Relaxed crystal structures

YPt2GaSi (P4/nmm), relaxed in r2SCAN:
{"group": "P4/nmm", "origin": 2, "cell": {"a": 4.157, "c": 10.237}, "sites": [["Y", "2c", 0.25, 0.25, 0.2501], ["Pt", "2a", 0.75, 0.25, 0], ["Pt", "2c", 0.25, 0.25, 0.6448], ["Ga", "2b", 0.75, 0.25, 0.5], ["Si", "2c", 0.25, 0.25, 0.8713]]}

Ni2GaAlSi (P3m1), relaxed in r2SCAN:
{"group": "P3m1", "cell": {"a": 3.903, "c": 4.891}, "sites": [["Si", "1a", 0, 0, 0], ["Ni", "1b", "1/3", "2/3", 0.148], ["Ni", "1c", "2/3", "1/3", 0.8625], ["Al", "1b", "1/3", "2/3", 0.6499], ["Ga", "1c", "2/3", "1/3", 0.3651]]}

YZrSiS2 (P4/nmm), relaxed in r2SCAN:
{"group": "P4/nmm", "origin": 2, "cell": {"a": 3.696, "c": 14.591}, "sites": [["Si", "2a", 0.75, 0.25, 0], ["Zr", "2c", 0.25, 0.25, 0.1432], ["S", "2c", 0.25, 0.25, 0.4019], ["Y", "2c", 0.25, 0.25, 0.5966], ["S", "2c", 0.25, 0.25, 0.789]]}

CaZrSiS2 (P4/nmm), relaxed in r2SCAN:
{"group": "P4/nmm", "origin": 2, "cell": {"a": 3.718, "c": 14.135}, "sites": [["Si", "2a", 0.75, 0.25, 0], ["Zr", "2c", 0.25, 0.25, 0.1523], ["S", "2c", 0.25, 0.25, 0.3888], ["Ca", "2c", 0.25, 0.25, 0.5975], ["S", "2c", 0.25, 0.25, 0.7936]]}

Zr2SiSeS (P4/nmm), relaxed in r2SCAN:
{"group": "P4/nmm", "origin": 2, "cell": {"a": 3.596, "c": 14.718}, "sites": [["Si", "2a", 0.75, 0.25, 0], ["Zr", "2c", 0.25, 0.25, 0.1441], ["S", "2c", 0.25, 0.25, 0.3969], ["Zr", "2c", 0.25, 0.25, 0.5751], ["Se", "2c", 0.25, 0.25, 0.7758]]}

Zr2SiTeSe (P4/nmm), relaxed in r2SCAN:
{"group": "P4/nmm", "origin": 2, "cell": {"a": 3.713, "c": 15.626}, "sites": [["Si", "2a", 0.75, 0.25, 0], ["Zr", "2c", 0.25, 0.25, 0.134], ["Se", "2c", 0.25, 0.25, 0.3892], ["Zr", "2c", 0.25, 0.25, 0.5675], ["Te", "2c", 0.25, 0.25, 0.7776]]}

HfTiSiS2 (P4/nmm), relaxed in r2SCAN:
{"group": "P4/nmm", "origin": 2, "cell": {"a": 3.459, "c": 13.835}, "sites": [["Si", "2a", 0.75, 0.25, 0], ["Hf", "2c", 0.25, 0.25, 0.1535], ["S", "2c", 0.25, 0.25, 0.3979], ["Ti", "2c", 0.25, 0.25, 0.5746], ["S", "2c", 0.25, 0.25, 0.772]]}

HfZrSiS2 (P4/nmm), relaxed in r2SCAN:
{"group": "P4/nmm", "origin": 2, "cell": {"a": 3.534, "c": 13.904}, "sites": [["Si", "2a", 0.75, 0.25, 0], ["Hf", "2c", 0.25, 0.25, 0.1519], ["S", "2c", 0.25, 0.25, 0.377], ["Zr", "2c", 0.25, 0.25, 0.5763], ["S", "2c", 0.25, 0.25, 0.7793]]}

HfTiSiSe2 (P4/nmm), relaxed in r2SCAN:
{"group": "P4/nmm", "origin": 2, "cell": {"a": 3.498, "c": 15.403}, "sites": [["Si", "2a", 0.75, 0.25, 0], ["Hf", "2c", 0.25, 0.25, 0.1378], ["Se", "2c", 0.25, 0.25, 0.3889], ["Ti", "2c", 0.25, 0.25, 0.5585], ["Se", "2c", 0.25, 0.25, 0.7852]]}

Ti2SiSeS (P4/nmm), relaxed in r2SCAN:
{"group": "P4/nmm", "origin": 2, "cell": {"a": 3.438, "c": 14.058}, "sites": [["Si", "2a", 0.75, 0.25, 0], ["Ti", "2c", 0.25, 0.25, 0.1422], ["S", "2c", 0.25, 0.25, 0.4022], ["Ti", "2c", 0.25, 0.25, 0.5756], ["Se", "2c", 0.25, 0.25, 0.7774]]}
